Relaxed structures from a DFT study of interstitial C near the interface of SiO2 on the polar faces of 4H-SiC

They can include metastable forms and reference structures, such as a clean host or a free molecule. Learned potentials proposed many of the starting structures, and made any amorphous part.

A periodic cell (C92H8O63Si120, charge -2, net moment 2 μB), relaxed in r2SCAN:
283
Lattice="11.0972 0 0 -0.4268 11.089 0 -0.8096 0.6209 25.9901" pbc="T T T"
C 4.059 4.644 0.501
C 4.932 1.643 0.637
C 3.167 7.639 0.627
C 7.958 1.059 0.737
C 0.97 5.309 0.728
C 6.158 6.873 0.697
C 8.277 9.037 0.705
C 10.848 0.119 0.756
C 1.887 2.394 0.75
C 10.008 3.066 0.774
C 7.025 3.903 0.778
C 9.178 6.076 0.811
C 0.179 8.299 0.801
C 5.3 9.824 0.78
C 2.313 10.574 0.755
Si 3.627 2.908 1.229
Si 2.756 5.863 1.174
Si 5.728 5.141 1.301
Si 4.875 8.092 1.337
Si 1.891 8.83 1.341
Si 7.031 10.331 1.274
Si 1.45 0.677 1.38
Si 6.587 2.187 1.352
Si 0.601 3.58 1.384
Si 8.732 4.326 1.384
Si -0.23 6.595 1.435
Si 7.849 7.332 1.355
Si 9.98 9.511 1.379
Si 4.031 11.055 1.358
Si 9.639 1.376 1.493
C 2.744 5.847 3.124
C 6.582 2.157 3.233
C 3.609 2.904 3.161
C 5.719 5.119 3.197
C 7.866 7.323 3.235
C 4.868 8.081 3.217
C 1.897 8.809 3.229
C 7.025 10.313 3.191
C 4.028 11.044 3.237
C 1.462 0.671 3.259
C 9.59 1.396 3.328
C 0.609 3.615 3.258
C 8.727 4.36 3.258
C -0.232 6.58 3.285
C 9.992 9.53 3.26
Si 5.3 3.39 3.837
Si 2.327 4.131 3.82
Si 4.438 6.348 3.817
Si 1.488 7.072 3.849
Si 6.579 8.578 3.832
Si 6.165 0.432 3.857
Si 3.174 1.181 3.856
Si 0.199 1.9 3.905
Si 8.285 2.633 3.888
Si 10.438 4.849 3.887
Si 7.428 5.596 3.855
Si 9.572 7.81 3.885
Si 3.598 9.314 3.864
Si 0.614 10.031 3.879
Si 8.712 10.76 3.893
C 5.297 3.378 5.742
C 2.331 4.122 5.734
C 7.427 5.594 5.746
C 4.439 6.341 5.727
C 1.479 7.071 5.746
C 6.575 8.561 5.737
C 6.155 0.414 5.753
C 3.171 1.169 5.76
C 0.187 1.894 5.788
C 8.282 2.631 5.769
C 10.428 4.848 5.767
C 9.569 7.806 5.769
C 3.593 9.301 5.76
C 0.607 10.026 5.775
C 8.709 10.752 5.777
Si 1.468 0.666 6.403
Si 9.564 1.394 6.383
Si 6.57 2.136 6.379
Si 3.598 2.89 6.388
Si 0.626 3.627 6.378
Si 8.712 4.36 6.373
Si 5.714 5.108 6.362
Si 2.748 5.842 6.382
Si -0.231 6.577 6.371
Si 7.849 7.325 6.364
Si 4.869 8.065 6.373
Si 1.893 8.796 6.391
Si 9.996 9.53 6.399
Si 6.999 10.276 6.395
Si 4.022 11.024 6.393
C 5.708 5.115 8.248
C -0.23 6.588 8.247
C 7.843 7.335 8.242
C 1.463 0.672 8.293
C 9.559 1.395 8.255
C 6.562 2.13 8.264
C 3.598 2.888 8.29
C 0.628 3.632 8.257
C 8.713 4.361 8.251
C 2.745 5.846 8.282
C 4.868 8.068 8.272
C 1.891 8.799 8.284
C 9.994 9.538 8.284
C 6.996 10.282 8.289
C 4.018 11.024 8.292
Si 6.973 3.861 8.842
Si 9.145 6.118 8.831
Si 7.856 0.921 8.917
Si 1.893 2.404 8.929
Si 10.021 3.111 8.85
Si 4.015 4.61 8.929
Si 1.037 5.354 8.908
Si 6.144 6.835 8.897
Si 3.17 7.57 8.928
Si 0.181 8.307 8.908
Si 8.278 9.05 8.908
Si 5.288 9.788 8.931
Si 2.316 10.524 8.923
Si -0.682 11.27 8.91
Si 4.864 1.654 8.952
C 10.029 3.104 10.708
C 6.962 3.852 10.693
C 9.142 6.126 10.68
C 7.857 0.927 10.826
C 1.887 2.414 10.83
C 4.014 4.609 10.839
C 1.034 5.358 10.811
C 6.142 6.834 10.796
C 3.169 7.575 10.838
C 0.174 8.304 10.799
C 8.273 9.05 10.8
C 5.283 9.789 10.838
C 2.309 10.525 10.809
C -0.69 11.279 10.795
C 4.857 1.652 10.883
Si 8.71 4.359 11.108
Si 1.452 0.675 11.415
Si 0.586 3.639 11.445
Si 5.747 5.094 11.404
Si -0.276 6.57 11.404
Si 7.859 7.305 11.397
Si 1.872 8.81 11.45
Si 9.992 9.552 11.406
Si 6.995 10.283 11.447
Si 9.568 1.432 11.457
Si 6.584 2.165 11.462
Si 3.574 2.896 11.528
Si 2.743 5.849 11.471
Si 4.877 8.065 11.484
Si 3.993 11.003 11.513
C 8.712 4.343 12.831
C 1.447 0.674 13.248
C 5.791 5.076 13.284
C -0.308 6.543 13.304
C 7.876 7.273 13.291
C 1.844 8.809 13.333
C 9.987 9.565 13.269
C 6.99 10.281 13.329
C 9.568 1.461 13.423
C 6.599 2.174 13.392
C 0.545 3.659 13.363
C 2.759 5.862 13.38
C 4.891 8.055 13.432
C 3.983 10.984 13.441
C 3.551 2.908 13.497
Si 10.177 4.797 13.846
Si 7.615 5.438 13.812
Si 9.573 7.825 13.848
Si 8.343 2.877 13.892
Si 4.532 6.294 13.945
Si 1.394 7.079 13.92
Si 0.576 10.079 13.939
Si 8.702 10.788 13.925
Si 6.139 0.425 13.979
Si 0.232 1.909 13.957
Si 5.321 3.401 13.974
Si 6.637 8.528 13.975
Si 3.087 1.127 14.062
Si 2.219 4.188 14.053
Si 3.524 9.221 14.076
C 8.708 4.407 15.154
H 1.227 7.131 15.369
O 0.555 1.879 15.536
O 9.516 7.946 15.48
O 8.661 10.515 15.546
O 6.062 0.425 15.598
O 2.819 0.953 15.648
O 5.526 3.605 15.606
O 4.789 6.139 15.576
O 6.965 8.546 15.61
O 0.543 10.256 15.566
O 1.98 4.476 15.673
O 3.302 8.915 15.695
Si 8.468 9.012 16.128
H 8.7 4.436 16.24
Si 1.269 0.589 16.411
Si 5.192 4.885 16.535
Si 2.411 5.093 17.11
O 2.468 6.702 17.105
Si 6.273 0.726 17.156
Si 3.082 8.207 17.155
O -0.263 0.554 17.329
O 7.557 1.687 17.305
O 3.89 4.52 17.422
H -0.044 2.57 17.745
O 6.285 5.243 17.67
O 8.754 8.953 17.693
O 4.975 1.491 17.766
C 10.392 1.708 17.82
O 4.56 8.145 17.808
O 6.086 10.371 17.871
O 1.631 11.453 17.894
O 2.095 8.967 18.184
Si 8.723 2.11 18.361
O 1.532 4.552 18.363
O 8.752 3.749 18.538
Si 5.61 9.028 18.644
O 8.995 6.468 18.693
Si 8.429 7.974 18.927
O 6.815 8.023 19.042
Si 1.586 10.286 18.994
Si 4.609 2.191 19.178
O 3.057 2.607 19.349
Si 5.92 5.013 19.272
O 5.535 3.463 19.483
Si 8.742 5.061 19.478
Si 1.937 3.699 19.697
H 4.868 5.911 19.741
O 0.129 10.054 19.675
O 8.178 1.417 19.755
O 4.937 9.507 20.019
O 7.272 5.235 20.139
O 9.1 8.593 20.248
O 4.999 1.106 20.302
O 0.591 2.986 20.254
O 2.568 10.54 20.291
O 9.849 4.868 20.638
Si 4.123 10.703 20.714
Si -0.964 9.707 20.802
O 2.463 4.675 20.912
Si 8.688 1.164 21.259
Si -0.487 3.602 21.308
O 9.273 10.984 21.309
O 9.539 2.477 21.713
O 1.055 6.709 21.764
O -0.221 9.038 22.081
O 7.381 0.949 22.218
Si 1.659 5.265 22.198
O 4.6 10.629 22.259
O 0.421 4.231 22.519
Si 0.196 7.651 22.765
Si 5.661 11.543 23.087
O 9.963 6.811 23.202
O 2.533 5.535 23.53
O 5.216 1.588 23.806
O 8.839 4.472 24.085
O 1.141 7.928 24.055
O 4.116 3.716 24.214
O 9.746 2.038 24.313
O 5.084 6.009 24.306
O 3.931 8.197 24.27
O 6.664 8.28 24.27
O 2.381 10.13 24.328
O 8.723 10.373 24.329
O 6.194 10.707 24.348
O 0.002 11.265 24.326
O 2.626 1.597 24.356
Si 9.587 5.891 24.473
Si 3.686 5.189 24.621
Si 4.079 2.218 24.746
Si 5.318 7.531 24.825
Si 2.438 8.577 24.775
Si 7.327 9.685 24.85
Si 1.5 11.336 24.906
Si 9.632 11.636 24.889
Si 8.787 3.138 25.044
O 7.425 2.176 25.32
O -0.098 5.683 25.283
O 8.537 6.777 25.347
H 0.995 3.027 25.645
H 6.247 4.509 25.674
H -0.652 8.874 25.697
H 4.455 10.456 25.678

A periodic cell (C92H8O63Si120, charge +2), relaxed in r2SCAN:
283
Lattice="11.0972 0 0 -0.4268 11.089 0 -0.8096 0.6209 25.9901" pbc="T T T"
C 4.063 4.633 0.508
C 3.172 7.624 0.638
C 7.956 1.038 0.745
C 4.933 1.63 0.651
C 0.971 5.297 0.734
C 6.159 6.863 0.709
C 8.281 9.022 0.72
C 10.85 0.109 0.77
C 1.885 2.38 0.762
C 10.01 3.047 0.787
C 7.03 3.888 0.786
C 9.181 6.062 0.822
C 0.183 8.287 0.809
C 5.302 9.813 0.789
C 2.317 10.557 0.759
Si 3.625 2.896 1.234
Si 2.753 5.851 1.172
Si 5.738 5.13 1.3
Si 4.877 8.084 1.34
Si 1.895 8.817 1.346
Si 7.031 10.319 1.274
Si 1.459 0.659 1.381
Si 6.593 2.174 1.355
Si 0.603 3.575 1.385
Si 8.734 4.314 1.395
Si -0.226 6.583 1.438
Si 7.854 7.317 1.362
Si 9.985 9.497 1.387
Si 4.032 11.04 1.365
Si 9.63 1.362 1.499
C 2.745 5.844 3.131
C 6.588 2.152 3.244
C 3.615 2.899 3.167
C 5.723 5.113 3.203
C 7.87 7.319 3.245
C 4.873 8.073 3.226
C 1.9 8.806 3.239
C 7.028 10.312 3.199
C 4.029 11.036 3.247
C 1.464 0.669 3.265
C 9.596 1.388 3.337
C 0.613 3.609 3.268
C 8.73 4.356 3.271
C -0.227 6.573 3.295
C 9.996 9.522 3.269
Si 5.303 3.389 3.844
Si 2.335 4.127 3.82
Si 4.442 6.343 3.826
Si 6.585 8.572 3.84
Si 6.164 0.43 3.863
Si 3.179 1.18 3.856
Si 0.205 1.896 3.92
Si 8.292 2.634 3.892
Si 10.439 4.845 3.892
Si 7.432 5.595 3.858
Si 1.491 7.074 3.852
Si 9.576 7.805 3.892
Si 3.601 9.308 3.868
Si 0.614 10.028 3.883
Si 8.719 10.751 3.9
C 2.334 4.131 5.741
C 4.445 6.349 5.737
C 6.579 8.569 5.746
C 6.16 0.421 5.763
C 3.175 1.178 5.768
C 0.192 1.901 5.802
C 8.287 2.636 5.779
C 5.303 3.387 5.751
C 10.433 4.855 5.778
C 7.431 5.601 5.755
C 1.484 7.079 5.756
C 9.574 7.812 5.78
C 3.598 9.309 5.77
C 0.613 10.034 5.784
C 8.714 10.758 5.788
Si 1.473 0.673 6.401
Si 9.568 1.4 6.383
Si 6.574 2.143 6.377
Si 3.604 2.899 6.385
Si 0.631 3.635 6.377
Si 8.716 4.368 6.372
Si 5.719 5.117 6.363
Si 2.754 5.851 6.382
Si -0.227 6.585 6.372
Si 7.853 7.333 6.366
Si 4.874 8.072 6.375
Si 1.898 8.803 6.392
Si 10 9.536 6.399
Si 7.003 10.282 6.396
Si 4.027 11.031 6.392
C 1.467 0.679 8.304
C 9.563 1.401 8.267
C 6.566 2.138 8.27
C 3.602 2.896 8.296
C 0.631 3.64 8.268
C 8.715 4.37 8.259
C 5.712 5.123 8.257
C 2.748 5.854 8.292
C -0.227 6.595 8.258
C 7.847 7.343 8.252
C 4.872 8.075 8.283
C 1.894 8.807 8.296
C 9.998 9.544 8.295
C 6.999 10.287 8.299
C 4.021 11.03 8.302
Si 10.021 3.122 8.838
Si 6.976 3.869 8.841
Si 9.147 6.128 8.832
Si 7.855 0.926 8.907
Si 4.868 1.661 8.941
Si 1.899 2.412 8.915
Si 4.02 4.621 8.921
Si 1.041 5.364 8.903
Si 6.149 6.843 8.897
Si 3.175 7.578 8.927
Si 0.185 8.313 8.908
Si 8.282 9.056 8.908
Si 5.293 9.793 8.931
Si 2.319 10.531 8.92
Si -0.677 11.274 8.9
C 10.029 3.114 10.713
C 6.964 3.862 10.701
C 9.144 6.136 10.69
C 7.85 0.931 10.832
C 1.891 2.422 10.841
C 4.018 4.623 10.843
C 1.038 5.371 10.826
C 6.146 6.845 10.807
C 0.177 8.313 10.813
C 8.279 9.06 10.816
C 2.312 10.534 10.831
C -0.684 11.287 10.811
C 4.86 1.661 10.886
C 3.174 7.585 10.851
C 5.289 9.797 10.853
Si 8.707 4.375 11.105
Si 1.46 0.684 11.387
Si 9.553 1.436 11.396
Si 0.59 3.656 11.4
Si 5.751 5.108 11.4
Si -0.279 6.582 11.404
Si 7.862 7.315 11.4
Si 1.877 8.811 11.446
Si 9.994 9.553 11.408
Si 6.583 2.179 11.453
Si 3.589 2.915 11.504
Si 2.751 5.861 11.471
Si 4.882 8.073 11.488
Si 7.001 10.287 11.453
Si 4.005 11.012 11.501
C 8.713 4.359 12.836
C 1.455 0.694 13.308
C 5.792 5.093 13.29
C -0.305 6.555 13.317
C 7.879 7.29 13.309
C 1.851 8.82 13.341
C 9.994 9.579 13.292
C 6.599 2.186 13.397
C 0.546 3.676 13.403
C 2.763 5.876 13.393
C 7.001 10.294 13.352
C 3.989 10.997 13.448
C 9.539 1.469 13.45
C 3.563 2.933 13.486
C 4.896 8.069 13.453
Si 0.177 1.93 13.654
Si 7.604 5.465 13.805
Si 8.31 2.911 13.887
Si 10.158 4.835 13.855
Si 1.396 7.085 13.932
Si 9.572 7.83 13.872
Si 0.581 10.054 13.922
Si 6.152 0.439 13.983
Si 3.149 1.177 13.997
Si 5.334 3.424 13.979
Si 4.538 6.308 13.959
Si 6.642 8.541 13.997
Si 8.702 10.777 13.952
Si 2.246 4.21 14.054
Si 3.534 9.224 14.083
C 8.686 4.438 15.163
H 1.225 7.147 15.38
O 9.534 7.972 15.505
O 6.07 0.435 15.606
O 2.899 1.076 15.644
O 5.517 3.607 15.614
O 4.784 6.146 15.591
O 6.985 8.59 15.632
O 0.614 10.265 15.59
O 8.732 10.551 15.598
O 1.955 4.429 15.678
O 3.275 8.961 15.715
O 0.466 1.697 16.176
H 8.632 4.511 16.249
Si 8.482 9.026 16.166
Si 1.658 0.411 16.413
H 10.227 3.155 16.511
Si 5.184 4.888 16.548
C -0.507 2.18 16.844
Si 2.396 5.079 17.111
O 2.447 6.691 17.099
Si 6.216 0.695 17.17
Si 3.088 8.183 17.152
O 7.486 1.718 17.352
O 3.875 4.517 17.425
O 6.28 5.224 17.684
O 8.774 8.974 17.734
O 4.899 1.424 17.767
O 10.048 1.58 17.799
O 4.564 8.125 17.787
O 6.088 10.362 17.885
O 1.379 11.387 17.987
O 2.104 8.98 18.169
O 1.481 4.495 18.315
Si 8.526 2.171 18.467
O 8.796 3.748 18.544
O 8.984 6.471 18.716
Si 5.594 9.008 18.652
O 6.801 8.009 19.033
Si 8.413 7.98 18.961
Si 1.534 10.172 19.101
Si 4.564 2.156 19.186
O 3.009 2.569 19.304
Si 5.899 4.973 19.283
O 5.542 3.401 19.434
Si 8.742 5.086 19.526
Si 1.894 3.671 19.676
O 0.062 9.963 19.702
O 8.282 1.351 19.793
H 4.84 5.85 19.769
O 4.879 9.484 20
O 7.259 5.172 20.144
O 0.523 2.958 20.187
O 4.954 1.073 20.305
O 9.034 8.577 20.312
O 2.527 10.511 20.334
O 9.848 4.855 20.659
Si 4.102 10.671 20.749
O 2.44 4.641 20.867
Si -1 9.645 20.891
Si -0.484 3.583 21.325
Si 8.714 1.13 21.361
O 9.296 10.961 21.382
O 9.531 2.474 21.734
O 1.057 6.673 21.762
O -0.215 8.987 22.125
O 7.362 0.927 22.221
Si 1.681 5.237 22.189
O 4.606 10.594 22.272
O 0.458 4.18 22.506
Si 0.21 7.592 22.799
Si 5.652 11.513 23.119
O 9.969 6.758 23.206
O 2.566 5.505 23.504
O 5.209 1.563 23.814
O 8.829 4.445 24.097
O 1.16 7.871 24.076
O 4.129 3.697 24.232
O 9.736 2.013 24.313
O 5.098 5.991 24.32
O 3.942 8.181 24.279
O 6.677 8.26 24.282
O 2.37 10.101 24.327
O 8.73 10.353 24.343
O 0.002 11.252 24.331
O 2.63 1.577 24.366
O 6.202 10.685 24.367
Si 9.579 5.86 24.489
Si 3.702 5.173 24.621
Si 4.079 2.201 24.758
Si 5.329 7.516 24.832
Si 2.448 8.553 24.783
Si 7.338 9.66 24.864
Si 1.501 11.316 24.906
Si 9.636 11.618 24.9
Si 8.785 3.114 25.054
O 7.424 2.148 25.335
O -0.1 5.655 25.295
O 8.536 6.755 25.359
H 0.992 3.011 25.656
H 6.253 4.496 25.682
H -0.65 8.864 25.704
H 4.455 10.441 25.686

A periodic cell (C92H8O63Si120), relaxed in r2SCAN:
283
Lattice="11.0972 0 0 -0.4268 11.089 0 -0.8096 0.6209 25.9901" pbc="T T T"
C 4.062 4.628 0.515
C 4.94 1.625 0.649
C 3.169 7.619 0.64
C 7.959 1.037 0.749
C 0.969 5.295 0.738
C 6.156 6.858 0.711
C 8.274 9.026 0.708
C 10.851 0.108 0.769
C 1.886 2.377 0.765
C 10.011 3.046 0.793
C 7.031 3.886 0.79
C 9.18 6.063 0.823
C 0.181 8.285 0.811
C 5.305 9.809 0.784
C 2.319 10.556 0.762
Si 3.628 2.89 1.238
Si 2.751 5.846 1.18
Si 5.737 5.125 1.307
Si 4.875 8.08 1.343
Si 7.032 10.317 1.28
Si 1.459 0.656 1.386
Si 6.595 2.171 1.362
Si 0.604 3.572 1.393
Si 8.735 4.313 1.401
Si -0.228 6.581 1.444
Si 7.851 7.319 1.361
Si 1.894 8.814 1.351
Si 9.981 9.496 1.385
Si 4.035 11.037 1.367
Si 9.632 1.36 1.504
C 2.744 5.838 3.136
C 6.588 2.148 3.248
C 3.616 2.893 3.17
C 5.722 5.108 3.207
C 7.87 7.316 3.244
C 4.872 8.069 3.227
C 1.899 8.802 3.241
C 7.028 10.308 3.201
C 4.03 11.031 3.248
C 1.463 0.664 3.268
C 9.596 1.384 3.34
C 0.613 3.604 3.272
C 8.73 4.353 3.274
C -0.228 6.568 3.298
C 9.994 9.518 3.268
Si 2.335 4.12 3.832
Si 4.441 6.337 3.835
Si 6.585 8.568 3.848
Si 6.164 0.425 3.873
Si 3.179 1.174 3.866
Si 0.204 1.891 3.932
Si 8.292 2.629 3.903
Si 5.303 3.383 3.855
Si 10.439 4.84 3.904
Si 7.432 5.591 3.867
Si 1.49 7.069 3.862
Si 9.575 7.801 3.9
Si 3.6 9.304 3.876
Si 0.613 10.023 3.891
Si 8.72 10.747 3.909
C 2.332 4.122 5.747
C 4.442 6.341 5.741
C 6.579 8.563 5.748
C 6.158 0.415 5.766
C 3.174 1.17 5.771
C 0.19 1.894 5.808
C 8.287 2.629 5.784
C 5.301 3.378 5.757
C 10.433 4.847 5.784
C 7.431 5.593 5.759
C 1.482 7.072 5.76
C 9.574 7.805 5.783
C 3.596 9.302 5.772
C 0.611 10.028 5.787
C 8.713 10.753 5.791
Si 1.471 0.667 6.419
Si 9.568 1.393 6.404
Si 6.574 2.136 6.394
Si 3.601 2.89 6.403
Si 0.629 3.626 6.399
Si 8.716 4.359 6.39
Si 5.718 5.109 6.377
Si 2.75 5.842 6.397
Si -0.228 6.576 6.388
Si 7.853 7.325 6.379
Si 4.873 8.065 6.386
Si 1.896 8.797 6.405
Si 10 9.53 6.414
Si 7.003 10.276 6.41
Si 4.025 11.024 6.406
C 1.464 0.671 8.31
C 9.562 1.392 8.277
C 6.566 2.128 8.277
C 3.597 2.885 8.304
C 0.629 3.628 8.279
C 8.716 4.358 8.267
C 5.711 5.112 8.261
C 2.742 5.842 8.297
C -0.228 6.582 8.266
C 7.847 7.333 8.255
C 4.87 8.065 8.281
C 1.892 8.799 8.298
C 9.997 9.537 8.298
C 6.999 10.281 8.302
C 4.018 11.022 8.306
Si 9.146 6.114 8.85
Si 7.857 0.919 8.936
Si 1.892 2.401 8.95
Si 10.022 3.108 8.876
Si 6.977 3.859 8.86
Si 4.016 4.609 8.937
Si 1.036 5.346 8.934
Si 6.148 6.832 8.907
Si 3.172 7.566 8.936
Si 0.181 8.302 8.923
Si 8.281 9.049 8.921
Si 5.292 9.785 8.94
Si 2.314 10.526 8.94
Si -0.679 11.268 8.93
Si 4.868 1.654 8.961
C 10.029 3.097 10.739
C 6.964 3.851 10.711
C 9.14 6.121 10.699
C 7.856 0.925 10.845
C 4.014 4.61 10.845
C 1.029 5.344 10.847
C 6.144 6.832 10.803
C 3.171 7.569 10.844
C 0.173 8.298 10.814
C 8.277 9.051 10.814
C 5.289 9.785 10.845
C 2.304 10.529 10.833
C -0.687 11.277 10.823
C 4.862 1.654 10.893
C 1.884 2.411 10.861
Si 8.71 4.356 11.139
Si 5.747 5.095 11.412
Si -0.281 6.564 11.425
Si 7.86 7.307 11.408
Si 1.876 8.801 11.445
Si 9.993 9.546 11.423
Si 1.446 0.679 11.45
Si 9.562 1.425 11.48
Si 6.59 2.169 11.485
Si 3.58 2.902 11.526
Si 0.578 3.624 11.492
Si 2.741 5.845 11.482
Si 4.881 8.061 11.486
Si 7 10.283 11.463
Si 4.002 11.001 11.502
C 8.707 4.342 12.863
C 1.438 0.688 13.321
C 5.78 5.085 13.287
C -0.313 6.541 13.326
C 7.872 7.288 13.297
C 1.856 8.798 13.322
C 9.993 9.563 13.297
C 6.602 2.183 13.421
C 2.755 5.86 13.392
C 4.894 8.056 13.432
C 6.994 10.283 13.352
C 3.996 10.982 13.424
C 9.542 1.451 13.451
C 3.557 2.92 13.493
C 0.53 3.635 13.461
Si 7.594 5.463 13.819
Si 10.147 4.811 13.903
Si 1.391 7.075 13.927
Si 9.566 7.819 13.874
Si 0.594 10.042 13.918
Si 6.148 0.434 13.989
Si 3.14 1.146 13.99
Si 0.154 1.891 14.035
Si 8.347 2.9 13.969
Si 5.327 3.415 13.988
Si 4.528 6.299 13.95
Si 6.637 8.533 13.988
Si 8.7 10.782 13.958
Si 2.224 4.194 14.073
Si 3.536 9.218 14.057
C 8.628 4.489 15.176
H 1.233 7.147 15.375
O 9.512 7.946 15.507
O 6.037 0.409 15.607
O 2.968 0.995 15.632
O 5.487 3.619 15.622
O 4.775 6.162 15.583
O 6.964 8.566 15.625
O 0.676 10.169 15.579
O 8.711 10.518 15.591
O 0.462 1.583 15.725
O 1.995 4.458 15.702
O 3.312 8.947 15.682
Si 8.463 9.008 16.158
Si 1.594 0.451 16.301
H 8.611 4.535 16.26
C 10.432 2.481 16.421
Si 5.183 4.912 16.546
H -0.019 3.274 16.818
Si 2.405 5.125 17.13
O 2.439 6.739 17.114
Si 3.089 8.226 17.133
Si 6.202 0.731 17.165
O 7.405 1.789 17.339
O 10.039 1.709 17.543
O 3.885 4.568 17.451
O 6.279 5.266 17.677
O 8.743 8.961 17.728
O 4.856 1.427 17.761
O 4.558 8.152 17.789
O 6.076 10.396 17.896
O 1.262 11.463 17.896
O 2.115 9.072 18.118
Si 8.664 2.156 18.276
O 1.508 4.582 18.364
O 8.749 3.764 18.527
O 8.952 6.477 18.715
Si 5.579 9.046 18.651
Si 8.39 7.981 18.961
Si 1.495 10.274 19.006
O 6.779 8.05 19.073
Si 4.549 2.19 19.16
O 2.987 2.579 19.297
Si 5.887 5.009 19.271
O 5.494 3.45 19.429
Si 8.711 5.067 19.492
O 8.413 1.341 19.657
Si 1.883 3.684 19.676
O 0.06 9.981 19.67
H 4.839 5.901 19.757
O 4.833 9.519 19.99
O 7.237 5.199 20.147
O 0.515 2.978 20.193
O 2.496 10.625 20.246
O 4.962 1.129 20.3
O 9.041 8.577 20.303
O 9.813 4.869 20.651
Si 4.062 10.731 20.7
O 2.44 4.615 20.908
Si -0.996 9.66 20.853
Si 8.718 1.137 21.233
Si -0.521 3.592 21.298
O 9.296 10.961 21.377
O 9.503 2.474 21.718
O 1.06 6.668 21.772
O 7.348 0.919 22.103
O -0.207 8.995 22.096
Si 1.654 5.217 22.2
O 4.546 10.639 22.241
O 0.408 4.189 22.507
Si 0.206 7.605 22.78
Si 5.656 11.53 23.038
O 9.966 6.776 23.212
O 2.529 5.481 23.533
O 5.245 1.578 23.798
O 8.823 4.454 24.11
O 1.149 7.883 24.07
O 4.138 3.697 24.24
O 9.745 2.023 24.32
O 5.082 5.991 24.321
O 3.935 8.18 24.282
O 6.669 8.258 24.29
O 2.372 10.1 24.336
O 6.217 10.688 24.285
O 0.009 11.264 24.334
O 2.653 1.569 24.365
O 8.739 10.351 24.35
Si 9.582 5.868 24.486
Si 3.688 5.167 24.625
Si 4.106 2.194 24.747
Si 5.32 7.513 24.834
Si 2.439 8.55 24.782
Si 7.329 9.673 24.843
Si 1.508 11.319 24.909
Si 9.639 11.624 24.895
Si 8.789 3.117 25.057
O 7.431 2.147 25.34
O -0.101 5.656 25.299
O 8.541 6.761 25.362
H 0.992 3.009 25.66
H 6.252 4.493 25.686
H -0.65 8.859 25.706
H 4.465 10.44 25.681
